Relaxed surfaces of Ba3In2O6 (I4/mmm)

Miller indices refer to the conventional cell with roughly a = 4.2 Å, c = 21.7 Å. A slab's termination, or an adsorbate's site, needn't be the most stable one. Unless it was free, the lattice is the bulk crystal's, which may come from another functional.

A (110) slab (18 Ba, 12 In and 36 O atoms), relaxed in r2SCAN+rVV10 with the first 26 atoms held:
66
Lattice="5.9226 0 0 -2.9613 10.7676 0 0 0 33.5677" pbc="T T F"
O 1.481 1.805 13.823
O 4.442 1.805 13.823
O -1.481 8.962 13.823
O 1.481 8.962 13.823
Ba 0 0 15.303
In 2.961 2.196 15.303
Ba 0 3.941 15.303
O 2.961 4.273 15.303
O 0 6.495 15.303
Ba 2.961 6.827 15.303
In 0 8.572 15.303
O 1.481 1.805 16.784
O 4.442 1.805 16.784
O -1.481 8.962 16.784
O 1.481 8.962 16.784
Ba 2.961 0 18.264
In 0 2.196 18.264
Ba 2.961 3.941 18.264
O 0 4.273 18.264
O 2.961 6.495 18.264
Ba 0 6.827 18.264
In 2.961 8.572 18.264
O 1.481 1.805 19.745
O 4.442 1.805 19.745
O -1.481 8.962 19.745
O 1.481 8.962 19.745
O 4.588 1.995 8.118
O -1.627 8.772 8.118
Ba 0 0 9.1
Ba 0.046 3.975 9.445
Ba 2.915 6.792 9.445
In 3.148 2.266 9.452
In -0.187 8.502 9.452
O 2.881 4.301 9.739
O 0.081 6.467 9.739
O 1.456 1.731 10.564
O 1.505 9.036 10.564
O 4.492 1.724 10.991
O -1.531 9.044 10.991
Ba 2.961 0 12.307
In 0.045 2.157 12.336
O 0.055 4.232 12.348
O 2.906 6.535 12.348
In 2.917 8.611 12.336
Ba 2.978 3.978 12.391
Ba -0.017 6.79 12.391
In 3.006 2.157 21.232
Ba 0.017 3.978 21.176
O 3.016 4.232 21.22
O -0.055 6.535 21.22
Ba 2.944 6.79 21.176
In -0.045 8.611 21.232
Ba 0 0 21.261
O 1.531 1.724 22.576
O 1.43 9.044 22.576
O 4.417 1.731 23.004
O -1.456 9.036 23.004
O -0.081 4.301 23.829
O 3.042 6.467 23.829
In 0.187 2.266 24.116
Ba 3.007 3.975 24.122
Ba -0.046 6.792 24.122
In 2.774 8.502 24.116
Ba 2.961 0 24.468
O 1.627 1.995 25.45
O 1.334 8.772 25.45
